Relaxed structures from a DFT study of interstitial H near the interface of SiO2 on the polar faces of 4H-SiC

They can include metastable forms and reference structures, such as a clean host or a free molecule. Learned potentials proposed many of the starting structures, and made any amorphous part.

A periodic cell (C91H9O63Si120, net moment 1 μB), relaxed in HSE06:
283
Lattice="11.0972 0 0 -0.4268 11.089 0 -0.8096 0.6209 25.9901" pbc="T T T"
C 4.059 4.634 0.503
C 4.932 1.634 0.646
C 3.168 7.624 0.626
C 7.964 1.044 0.728
C 0.969 5.298 0.724
C 6.157 6.863 0.697
C 8.275 9.026 0.699
C 10.849 0.109 0.764
C 1.885 2.38 0.758
C 10.013 3.049 0.791
C 7.033 3.89 0.774
C 9.184 6.066 0.805
C 0.181 8.286 0.805
C 5.305 9.815 0.777
C 2.316 10.558 0.757
Si 3.625 2.897 1.23
Si 2.751 5.852 1.169
Si 6.597 2.174 1.345
Si 5.737 5.131 1.288
Si 7.854 7.319 1.349
Si 4.877 8.084 1.328
Si 1.893 8.816 1.341
Si 7.036 10.323 1.265
Si 1.456 0.659 1.376
Si 0.605 3.577 1.385
Si 8.737 4.319 1.389
Si -0.226 6.582 1.439
Si 9.981 9.496 1.378
Si 4.034 11.041 1.356
Si 9.633 1.361 1.496
C 2.751 5.845 3.118
C 1.464 0.664 3.25
C 6.597 2.151 3.227
C 3.619 2.899 3.153
C 5.729 5.115 3.183
C 7.876 7.318 3.232
C 4.88 8.069 3.209
C 1.902 8.803 3.226
C 7.039 10.307 3.179
C 4.035 11.032 3.232
C 9.605 1.383 3.327
C 0.616 3.606 3.259
C 8.737 4.359 3.257
C -0.221 6.57 3.291
C 10 9.518 3.259
Si 6.177 0.422 3.841
Si 3.178 1.175 3.837
Si 5.312 3.392 3.823
Si 2.336 4.13 3.808
Si 7.437 5.593 3.85
Si 4.449 6.34 3.817
Si 1.498 7.071 3.849
Si 6.593 8.57 3.83
Si 3.605 9.298 3.85
Si 0.211 1.893 3.917
Si 8.307 2.633 3.875
Si 10.445 4.842 3.891
Si 9.582 7.802 3.888
Si 0.619 10.024 3.876
Si 8.726 10.748 3.895
C 6.184 0.404 5.723
C 3.167 1.167 5.728
C 8.313 2.634 5.744
C 5.318 3.395 5.713
C 2.335 4.134 5.708
C 7.443 5.595 5.743
C 4.455 6.342 5.724
C 1.494 7.073 5.746
C 6.591 8.562 5.732
C 3.606 9.289 5.733
C 0.202 1.895 5.793
C 10.443 4.849 5.77
C 9.585 7.806 5.77
C 0.622 10.027 5.772
C 8.727 10.752 5.777
Si 6.594 2.138 6.323
Si 3.61 2.894 6.335
Si 4.037 11.021 6.336
Si 1.482 0.667 6.396
Si 9.58 1.395 6.38
Si 0.643 3.628 6.376
Si 8.728 4.359 6.368
Si 5.73 5.111 6.353
Si 2.764 5.842 6.377
Si -0.214 6.577 6.369
Si 7.865 7.326 6.36
Si 4.884 8.066 6.364
Si 1.911 8.798 6.384
Si 10.012 9.53 6.397
Si 7.018 10.275 6.388
C 6.65 2.143 8.213
C 3.575 2.925 8.242
C 8.731 4.358 8.25
C 5.726 5.106 8.245
C -0.21 6.582 8.246
C 7.862 7.333 8.238
C 4.024 10.96 8.243
C 1.487 0.672 8.294
C 9.582 1.39 8.257
Si 4.891 1.648 8.258
C 0.646 3.628 8.258
C 2.761 5.842 8.28
C 4.888 8.062 8.265
C 1.908 8.798 8.279
C 10.013 9.537 8.283
C 7.013 10.283 8.288
Si 10.041 3.106 8.848
Si 6.995 3.858 8.841
Si 9.164 6.115 8.824
Si 7.881 0.918 8.921
Si 1.912 2.404 8.931
Si 4.033 4.608 8.924
Si 1.055 5.346 8.91
Si 6.163 6.828 8.889
Si 3.189 7.566 8.915
Si 0.199 8.301 8.899
Si 8.297 9.047 8.904
Si 5.31 9.781 8.927
Si 2.334 10.521 8.92
Si -0.659 11.268 8.908
H 4.789 1.693 10.091
C 10.053 3.093 10.711
C 6.976 3.837 10.696
C 9.16 6.118 10.674
C 7.872 0.927 10.837
C 1.917 2.412 10.845
C 4.035 4.6 10.839
C 1.051 5.343 10.821
C 6.163 6.827 10.789
C 3.192 7.567 10.824
C 0.194 8.296 10.791
C 8.293 9.047 10.799
C 5.304 9.79 10.837
C 2.336 10.529 10.814
C -0.665 11.277 10.802
Si 8.731 4.351 11.099
C 4.872 1.655 11.178
Si 1.476 0.677 11.418
Si 5.769 5.089 11.4
Si -0.258 6.562 11.396
Si 7.881 7.298 11.389
Si 1.896 8.798 11.424
Si 10.014 9.544 11.396
Si 7.018 10.281 11.448
Si 9.589 1.427 11.46
Si 6.636 2.174 11.53
Si 0.602 3.623 11.462
Si 2.761 5.844 11.461
Si 4.899 8.057 11.47
Si 3.57 2.931 11.602
Si 4.012 10.964 11.563
C 8.737 4.332 12.824
C 1.481 0.679 13.277
C 5.817 5.078 13.284
C -0.286 6.533 13.296
C 7.9 7.268 13.283
C 1.877 8.796 13.3
C 10.016 9.558 13.266
C 7.019 10.278 13.338
C 9.586 1.452 13.438
C 6.642 2.181 13.449
C 0.561 3.628 13.416
C 2.779 5.858 13.367
C 4.916 8.051 13.414
C 3.566 2.939 13.539
C 4.014 10.957 13.467
Si 10.195 4.797 13.846
Si 7.641 5.436 13.799
Si 9.595 7.814 13.846
Si 8.371 2.886 13.908
Si 4.551 6.296 13.932
Si 1.417 7.073 13.899
Si 0.616 10.045 13.891
Si 8.731 10.773 13.935
Si 6.175 0.42 14.003
Si 3.157 1.144 14.002
Si 0.225 1.873 14
Si 5.354 3.421 14.004
Si 6.663 8.522 13.964
Si 2.23 4.208 14.077
Si 3.55 9.201 14.064
C 8.737 4.421 15.143
H 1.257 7.143 15.347
O 9.537 7.941 15.477
O 0.659 10.211 15.536
O 6.066 0.418 15.616
O 2.94 1.019 15.626
O 5.527 3.646 15.628
O 4.776 6.165 15.562
O 6.99 8.555 15.594
O 8.734 10.506 15.565
O 0.42 1.657 15.66
O 1.944 4.51 15.682
O 3.309 8.915 15.673
Si 8.484 8.996 16.129
Si 1.51 0.538 16.235
H 8.728 4.472 16.227
Si 5.168 4.929 16.544
H 10.393 1.786 17.094
Si 2.372 5.141 17.118
O 2.417 6.753 17.124
Si 3.061 8.242 17.139
Si 6.215 0.745 17.174
O 7.445 1.772 17.337
O 3.853 4.573 17.411
O 6.24 5.303 17.685
O 8.736 8.938 17.697
O 4.881 1.466 17.758
O 4.521 8.185 17.815
O 1.198 11.492 17.835
O 6.056 10.408 17.902
O 10.014 1.566 17.954
O 2.073 9.105 18.084
O 1.486 4.585 18.349
Si 8.6 2.164 18.394
O 8.694 3.786 18.517
O 8.929 6.481 18.723
Si 5.559 9.067 18.666
Si 8.373 7.988 18.947
Si 1.462 10.324 18.954
O 6.764 8.073 19.066
Si 4.54 2.219 19.155
O 2.978 2.602 19.284
Si 5.859 5.044 19.278
O 5.463 3.49 19.428
Si 8.679 5.075 19.498
Si 1.873 3.704 19.665
O 0.053 10.018 19.666
O 8.172 1.463 19.787
H 4.81 5.936 19.765
O 4.833 9.548 20.01
O 0.522 2.999 20.206
O 7.208 5.227 20.154
O 2.492 10.67 20.176
O 4.949 1.162 20.295
O 9.034 8.598 20.272
O 9.779 4.85 20.651
Si 4.041 10.768 20.685
Si 10.079 9.69 20.826
O 2.43 4.651 20.885
Si 8.668 1.167 21.287
Si -0.522 3.599 21.303
O 9.24 10.98 21.32
O 9.531 2.464 21.744
O 1.051 6.697 21.76
O -0.246 9.013 22.077
O 7.342 0.937 22.207
Si 1.65 5.248 22.18
O 4.508 10.685 22.233
O 0.407 4.222 22.495
Si 0.193 7.633 22.763
Si 5.621 11.531 23.07
O 9.971 6.788 23.216
O 2.53 5.505 23.511
O 5.227 1.577 23.842
O 1.145 7.918 24.046
O 8.832 4.461 24.118
O 4.107 3.701 24.228
O 9.761 2.032 24.331
O 5.074 5.994 24.314
O 3.933 8.184 24.274
O 6.674 8.249 24.285
O 2.378 10.115 24.337
O 8.709 10.377 24.343
O 6.165 10.654 24.299
O -0.002 11.248 24.339
O 2.627 1.58 24.369
Si 9.59 5.876 24.485
Si 3.678 5.177 24.609
Si 4.076 2.207 24.754
Si 5.317 7.516 24.822
Si 2.439 8.562 24.769
Si 7.315 9.673 24.837
Si 1.498 11.321 24.907
Si 9.631 11.627 24.895
Si 8.798 3.121 25.059
O 7.45 2.141 25.343
O -0.1 5.669 25.304
O 8.552 6.764 25.364
H 0.992 3.011 25.654
H 6.256 4.5 25.67
H -0.652 8.86 25.701
H 4.465 10.445 25.675

A periodic cell (C91H9O63Si120, net moment 1 μB), relaxed in HSE06:
283
Lattice="11.0972 0 0 -0.4268 11.089 0 -0.8096 0.6209 25.9901" pbc="T T T"
C 4.056 4.634 0.512
C 3.164 7.624 0.636
C 7.961 1.047 0.741
C 4.932 1.634 0.657
C 0.966 5.3 0.733
C 6.152 6.863 0.711
C 8.27 9.031 0.711
C 10.848 0.113 0.778
C 1.884 2.381 0.771
C 10.012 3.052 0.802
C 7.029 3.891 0.788
C 9.181 6.068 0.814
C 0.179 8.289 0.814
C 5.302 9.817 0.79
C 2.315 10.561 0.77
Si 3.625 2.897 1.242
Si 2.748 5.851 1.18
Si 5.733 5.13 1.301
Si 4.872 8.086 1.339
Si 7.031 10.327 1.28
Si 1.456 0.661 1.391
Si 6.594 2.176 1.36
Si 0.604 3.579 1.397
Si 8.735 4.32 1.4
Si -0.229 6.584 1.446
Si 7.851 7.321 1.356
Si 1.892 8.818 1.353
Si 9.979 9.499 1.386
Si 4.032 11.043 1.37
Si 9.631 1.365 1.508
C 2.748 5.842 3.13
C 6.592 2.152 3.243
C 3.618 2.898 3.166
C 5.725 5.112 3.2
C 7.873 7.319 3.238
C 4.874 8.072 3.221
C 1.902 8.805 3.238
C 7.032 10.312 3.196
C 4.032 11.036 3.247
C 1.466 0.667 3.268
C 9.6 1.387 3.34
C 0.617 3.608 3.272
C 8.733 4.357 3.269
C -0.224 6.571 3.297
C 9.997 9.52 3.266
Si 5.306 3.388 3.845
Si 2.339 4.125 3.826
Si 4.445 6.341 3.827
Si 6.589 8.57 3.837
Si 6.169 0.428 3.864
Si 3.182 1.179 3.86
Si 0.208 1.895 3.927
Si 8.297 2.633 3.893
Si 10.443 4.843 3.898
Si 7.435 5.594 3.858
Si 1.495 7.071 3.856
Si 9.579 7.803 3.893
Si 3.604 9.306 3.867
Si 0.616 10.025 3.885
Si 8.724 10.75 3.903
C 5.309 3.382 5.742
C 2.342 4.125 5.736
C 7.439 5.595 5.748
C 4.451 6.343 5.729
C 1.492 7.072 5.75
C 6.587 8.563 5.734
C 6.167 0.416 5.754
C 3.18 1.174 5.759
C 0.199 1.897 5.799
C 8.297 2.632 5.77
C 10.441 4.849 5.774
C 9.582 7.807 5.773
C 3.605 9.302 5.758
C 0.62 10.029 5.778
C 8.724 10.754 5.78
Si 1.48 0.668 6.406
Si 9.576 1.395 6.388
Si 6.584 2.141 6.369
Si 3.611 2.892 6.389
Si 0.639 3.628 6.383
Si 8.726 4.361 6.374
Si 5.726 5.111 6.361
Si 2.761 5.843 6.384
Si -0.218 6.578 6.372
Si 7.862 7.327 6.363
Si 4.882 8.067 6.372
Si 1.906 8.797 6.391
Si 10.009 9.531 6.401
Si 7.015 10.275 6.39
Si 4.031 11.025 6.383
C 6.583 2.145 8.242
C 5.723 5.116 8.244
C -0.213 6.582 8.247
C 7.86 7.331 8.238
C 1.475 0.672 8.294
C 9.573 1.391 8.259
C 3.613 2.885 8.287
C 0.644 3.629 8.26
C 8.731 4.359 8.251
C 2.758 5.842 8.281
C 4.885 8.067 8.266
C 1.905 8.795 8.281
C 10.012 9.535 8.284
C 7.023 10.269 8.272
C 4.015 11.016 8.269
Si 10.038 3.104 8.849
Si 6.99 3.864 8.833
Si 9.162 6.115 8.825
Si 7.859 0.916 8.914
Si 4.892 1.642 8.938
Si 1.91 2.402 8.925
Si 4.032 4.607 8.918
Si 1.052 5.347 8.911
Si 6.161 6.835 8.888
Si 3.189 7.567 8.916
Si 0.197 8.301 8.902
Si 8.298 9.044 8.902
Si 5.308 9.797 8.919
Si 2.325 10.522 8.914
Si -0.668 11.268 8.909
H 6.151 0.436 9.751
C 10.052 3.094 10.71
C 6.981 3.849 10.685
C 9.161 6.121 10.672
C 7.882 0.925 10.838
C 1.905 2.411 10.831
C 4.035 4.611 10.824
C 1.05 5.343 10.819
C 6.164 6.83 10.785
C 3.19 7.568 10.822
C 0.192 8.295 10.791
C 8.295 9.044 10.797
C 5.306 9.779 10.838
C 2.324 10.524 10.804
C -0.669 11.275 10.8
C 4.873 1.656 10.884
Si 8.731 4.355 11.092
Si 1.47 0.677 11.409
Si 5.769 5.093 11.389
Si -0.26 6.561 11.396
Si 7.88 7.298 11.387
Si 1.894 8.799 11.419
Si 10.013 9.543 11.395
Si 9.594 1.429 11.46
Si 6.606 2.172 11.465
Si 3.592 2.909 11.508
Si 0.601 3.623 11.457
Si 2.761 5.844 11.454
Si 4.897 8.052 11.47
Si 7.024 10.275 11.452
Si 4.013 10.996 11.494
C 8.737 4.337 12.815
C 1.474 0.679 13.266
C 5.815 5.081 13.269
C -0.287 6.531 13.296
C 7.899 7.268 13.282
C 1.876 8.796 13.293
C 10.015 9.558 13.264
C 7.019 10.278 13.336
C 9.582 1.453 13.435
C 6.619 2.179 13.391
C 0.561 3.627 13.41
C 2.781 5.859 13.358
C 4.916 8.053 13.41
C 4.016 10.979 13.412
C 3.578 2.924 13.468
Si 10.191 4.793 13.843
Si 7.636 5.436 13.791
Si 9.594 7.813 13.844
Si 8.356 2.883 13.878
Si 4.552 6.296 13.923
Si 1.418 7.071 13.894
Si 0.616 10.046 13.884
Si 8.729 10.774 13.933
Si 6.167 0.429 13.972
Si 3.157 1.148 13.967
Si 0.224 1.874 13.995
Si 5.346 3.416 13.965
Si 2.241 4.199 14.044
Si 6.663 8.523 13.963
Si 3.551 9.213 14.038
C 8.719 4.409 15.132
H 1.259 7.142 15.341
O 9.539 7.941 15.474
O 0.667 10.214 15.528
O 6.06 0.443 15.587
O 2.948 1.028 15.595
O 5.508 3.631 15.594
O 4.788 6.16 15.551
O 6.992 8.557 15.593
O 8.736 10.509 15.562
O 0.425 1.657 15.655
O 1.983 4.489 15.659
O 3.319 8.937 15.654
Si 8.488 8.999 16.126
Si 1.524 0.543 16.22
H 8.703 4.45 16.217
Si 5.177 4.914 16.521
H 10.392 1.77 17.089
Si 2.391 5.137 17.095
O 2.434 6.751 17.091
Si 3.068 8.246 17.115
Si 6.212 0.751 17.15
O 7.443 1.776 17.329
O 3.87 4.571 17.404
O 4.879 1.466 17.745
O 6.259 5.278 17.657
O 8.748 8.942 17.693
O 4.524 8.189 17.798
O 1.216 11.491 17.82
O 10.011 1.552 17.948
O 6.056 10.409 17.869
O 2.072 9.097 18.065
O 1.498 4.591 18.328
Si 8.601 2.159 18.388
O 8.705 3.781 18.513
Si 5.566 9.072 18.644
O 8.937 6.48 18.714
Si 8.38 7.987 18.938
Si 1.47 10.319 18.939
O 6.771 8.075 19.045
Si 4.541 2.219 19.143
O 2.981 2.607 19.275
Si 5.866 5.039 19.251
O 5.469 3.487 19.418
Si 8.684 5.073 19.489
Si 1.877 3.713 19.651
H 4.817 5.938 19.724
O 0.062 10.019 19.658
O 8.171 1.461 19.782
O 4.852 9.556 19.994
O 7.209 5.229 20.135
O 0.522 3.011 20.189
O 2.503 10.66 20.16
O 4.95 1.164 20.285
O 9.04 8.595 20.265
O 9.775 4.852 20.65
Si 4.05 10.767 20.672
Si 10.085 9.688 20.818
O 2.431 4.658 20.875
Si 8.671 1.164 21.282
Si -0.519 3.599 21.293
O 9.243 10.977 21.313
O 9.54 2.459 21.738
O 1.053 6.697 21.764
O -0.243 9.011 22.072
O 7.346 0.938 22.206
Si 1.653 5.246 22.176
O 4.515 10.685 22.222
O 0.412 4.218 22.487
Si 0.195 7.634 22.766
Si 5.622 11.531 23.066
O 9.973 6.789 23.223
O 2.533 5.496 23.51
O 5.223 1.571 23.842
O 1.145 7.92 24.049
O 8.832 4.462 24.127
O 4.116 3.701 24.241
O 9.755 2.033 24.339
O 5.072 5.996 24.324
O 3.931 8.186 24.286
O 6.672 8.25 24.302
O 6.164 10.654 24.297
O 2.626 1.583 24.382
O 2.377 10.118 24.35
O 8.708 10.379 24.357
O -0.003 11.252 24.352
Si 9.591 5.877 24.492
Si 3.677 5.175 24.616
Si 4.079 2.204 24.762
Si 5.314 7.517 24.835
Si 2.436 8.564 24.778
Si 7.311 9.677 24.848
Si 1.496 11.324 24.919
Si 9.63 11.63 24.907
Si 8.795 3.123 25.069
O -0.099 5.669 25.312
O 7.445 2.145 25.356
O 8.553 6.763 25.372
H 0.991 3.01 25.667
H 6.251 4.499 25.684
H -0.65 8.864 25.71
H 4.463 10.449 25.688

A periodic cell (C91H9O63Si120, charge -1), relaxed in HSE06:
283
Lattice="11.0972 0 0 -0.4268 11.089 0 -0.8096 0.6209 25.9901" pbc="T T T"
C 4.059 4.634 0.514
C 3.167 7.624 0.637
C 7.965 1.047 0.741
C 4.935 1.633 0.657
C 0.969 5.3 0.732
C 6.154 6.863 0.712
C 8.272 9.031 0.711
C 10.851 0.112 0.778
C 1.887 2.38 0.771
C 10.015 3.052 0.802
C 7.032 3.89 0.787
C 9.184 6.068 0.812
C 0.182 8.29 0.813
C 5.305 9.817 0.79
C 2.318 10.56 0.771
Si 3.627 2.896 1.246
Si 2.751 5.851 1.184
Si 5.736 5.129 1.306
Si 4.875 8.086 1.344
Si 7.034 10.327 1.284
Si 1.46 0.661 1.395
Si 6.598 2.175 1.363
Si 0.608 3.579 1.399
Si 8.737 4.32 1.401
Si -0.226 6.584 1.447
Si 7.853 7.321 1.359
Si 1.894 8.818 1.356
Si 9.981 9.499 1.389
Si 4.035 11.042 1.373
Si 9.633 1.364 1.51
C 2.75 5.841 3.129
C 6.595 2.15 3.242
C 3.621 2.897 3.167
C 5.727 5.111 3.2
C 7.875 7.318 3.237
C 4.877 8.071 3.222
C 1.905 8.804 3.238
C 7.034 10.312 3.196
C 4.035 11.035 3.246
C 1.469 0.666 3.267
C 9.603 1.386 3.339
C 0.619 3.608 3.269
C 8.735 4.357 3.267
C -0.222 6.571 3.294
C 9.998 9.52 3.265
Si 2.342 4.124 3.83
Si 4.447 6.34 3.832
Si 6.591 8.57 3.843
Si 6.171 0.427 3.869
Si 3.185 1.177 3.866
Si 0.211 1.893 3.93
Si 8.3 2.632 3.896
Si 5.309 3.386 3.851
Si 10.444 4.843 3.898
Si 7.436 5.593 3.862
Si 1.497 7.07 3.859
Si 9.581 7.803 3.896
Si 3.606 9.306 3.874
Si 0.618 10.024 3.889
Si 8.725 10.749 3.908
C 5.313 3.379 5.742
C 2.344 4.123 5.732
C 7.44 5.594 5.746
C 4.452 6.341 5.729
C 1.494 7.069 5.746
C 6.589 8.564 5.736
C 6.17 0.415 5.753
C 3.184 1.17 5.759
C 0.202 1.895 5.795
C 8.3 2.631 5.767
C 10.442 4.849 5.768
C 9.583 7.805 5.772
C 3.607 9.302 5.76
C 0.621 10.026 5.775
C 8.723 10.752 5.781
Si 1.482 0.666 6.411
Si 9.58 1.393 6.391
Si 6.59 2.137 6.377
Si 3.613 2.89 6.394
Si 0.639 3.628 6.383
Si 8.727 4.36 6.376
Si 5.727 5.109 6.367
Si 2.762 5.84 6.391
Si -0.216 6.576 6.376
Si 7.862 7.326 6.368
Si 4.883 8.065 6.379
Si 1.907 8.794 6.394
Si 10.01 9.53 6.407
Si 7.013 10.276 6.404
Si 4.037 11.024 6.398
C 6.59 2.127 8.243
C 0.642 3.629 8.248
C 8.731 4.358 8.245
C 5.723 5.109 8.242
C -0.213 6.581 8.245
C 7.859 7.332 8.236
C 1.479 0.668 8.289
C 9.579 1.389 8.255
C 3.614 2.881 8.28
C 2.759 5.837 8.28
C 4.884 8.063 8.265
C 1.906 8.792 8.273
C 10.01 9.534 8.282
C 7.012 10.279 8.286
C 4.035 11.02 8.281
Si 6.991 3.857 8.835
Si 9.162 6.115 8.826
Si 7.876 0.918 8.918
Si 4.896 1.653 8.935
Si 1.906 2.403 8.927
Si 10.041 3.105 8.85
Si 4.031 4.598 8.936
Si 1.052 5.343 8.915
Si 6.159 6.828 8.894
Si 3.187 7.562 8.922
Si 0.198 8.3 8.905
Si 8.294 9.046 8.908
Si 5.303 9.785 8.938
Si 2.332 10.518 8.92
Si -0.662 11.266 8.919
C 10.045 3.093 10.705
C 6.986 3.851 10.679
C 9.16 6.121 10.669
C 7.886 0.919 10.821
C 4.933 1.657 10.821
C 1.878 2.425 10.805
C 4.029 4.581 10.83
C 1.046 5.342 10.817
C 6.159 6.825 10.783
C 3.189 7.557 10.821
C 0.19 8.291 10.79
C 8.291 9.042 10.795
C 5.294 9.79 10.829
C 2.318 10.5 10.787
C -0.663 11.272 10.798
Si 8.729 4.354 11.089
Si 1.5 0.684 11.43
Si 6.613 2.164 11.439
Si 5.754 5.08 11.385
Si -0.26 6.56 11.396
Si 7.875 7.296 11.383
Si 1.896 8.795 11.419
Si 10.012 9.545 11.393
Si 7.006 10.278 11.434
Si 9.593 1.418 11.451
Si 3.586 2.811 11.542
Si 0.599 3.62 11.454
Si 2.768 5.824 11.452
Si 4.896 8.066 11.46
Si 3.982 11.048 11.513
H 3.23 1.199 12.143
C 8.735 4.334 12.81
C 1.408 0.657 13.285
C 5.817 5.076 13.265
C -0.289 6.526 13.294
C 7.895 7.261 13.277
C 1.874 8.795 13.295
C 10.006 9.543 13.261
C 7.021 10.272 13.322
C 9.567 1.452 13.428
C 6.61 2.172 13.374
C 0.558 3.62 13.411
C 2.775 5.86 13.356
C 4.917 8.04 13.402
C 4.047 10.936 13.44
C 3.582 2.967 13.513
Si 10.19 4.784 13.839
Si 7.632 5.43 13.782
Si 9.588 7.805 13.836
Si 3.15 1.142 13.86
Si 8.342 2.875 13.863
Si 4.55 6.287 13.911
Si 1.419 7.072 13.889
Si 6.658 8.52 13.949
Si 0.601 10.038 13.891
Si 8.725 10.769 13.918
Si 6.168 0.417 13.967
Si 0.206 1.864 14.001
Si 5.341 3.415 13.967
Si 2.245 4.199 14.048
Si 3.562 9.207 14.036
C 8.713 4.402 15.124
H 1.26 7.138 15.338
O 2.949 1.017 15.534
O 4.78 6.151 15.546
O 9.531 7.931 15.469
O 0.661 10.197 15.539
O 6.104 0.451 15.589
O 5.556 3.631 15.599
O 6.986 8.556 15.584
O 8.732 10.507 15.552
O 0.414 1.651 15.665
O 1.959 4.502 15.665
O 3.325 8.918 15.656
Si 8.484 8.997 16.108
Si 1.548 0.542 16.184
H 8.693 4.444 16.209
Si 5.184 4.909 16.51
Si 6.223 0.76 17.145
H 10.411 1.735 17.085
Si 2.396 5.132 17.091
O 2.445 6.746 17.112
Si 3.074 8.241 17.113
O 7.451 1.785 17.346
O 3.874 4.554 17.391
O 4.887 1.477 17.738
O 6.255 5.29 17.657
O 8.745 8.945 17.68
O 4.529 8.194 17.808
O 1.245 11.497 17.796
O 6.056 10.422 17.882
O 10.027 1.558 17.956
O 2.079 9.09 18.072
O 1.512 4.592 18.338
Si 8.617 2.165 18.388
O 8.719 3.787 18.52
Si 5.572 9.078 18.644
O 8.945 6.488 18.719
Si 8.387 7.998 18.927
Si 1.485 10.333 18.917
Si 4.551 2.224 19.135
O 6.778 8.084 19.051
Si 5.866 5.047 19.246
O 2.989 2.604 19.292
O 5.47 3.496 19.423
Si 8.686 5.081 19.49
Si 1.887 3.714 19.654
H 4.819 5.944 19.727
O 0.078 10.044 19.654
O 8.188 1.473 19.789
O 4.865 9.556 20.005
O 7.21 5.236 20.132
O 2.516 10.672 20.147
O 0.529 3.018 20.197
O 9.055 8.611 20.25
O 4.971 1.169 20.276
O 9.774 4.858 20.659
Si 4.06 10.775 20.663
Si -0.997 9.701 20.805
O 2.439 4.656 20.885
Si 8.682 1.17 21.285
Si -0.515 3.607 21.296
O 9.255 10.983 21.318
O 9.549 2.465 21.748
O 1.06 6.699 21.765
O -0.235 9.014 22.062
O 7.356 0.943 22.21
Si 1.659 5.248 22.18
O 4.515 10.7 22.219
O 0.414 4.226 22.493
Si 0.198 7.638 22.761
Si 5.627 11.537 23.064
O 9.977 6.795 23.222
O 2.535 5.501 23.516
O 5.231 1.577 23.846
O 1.147 7.925 24.047
O 8.838 4.462 24.127
O 4.114 3.701 24.241
O 9.762 2.034 24.342
O 5.074 5.996 24.325
O 3.932 8.185 24.286
O 6.672 8.251 24.303
O 6.166 10.654 24.292
O 2.632 1.58 24.381
O 2.381 10.117 24.352
O 8.71 10.381 24.358
O 0.001 11.251 24.353
Si 9.595 5.879 24.491
Si 3.678 5.176 24.621
Si 4.083 2.205 24.765
Si 5.315 7.517 24.839
Si 2.438 8.564 24.78
Si 7.312 9.679 24.849
Si 1.5 11.324 24.922
Si 9.633 11.63 24.91
Si 8.801 3.124 25.071
O -0.095 5.672 25.31
O 7.451 2.145 25.355
O 8.554 6.764 25.369
H 0.995 3.009 25.667
H 6.252 4.498 25.683
H -0.647 8.866 25.71
H 4.468 10.45 25.688
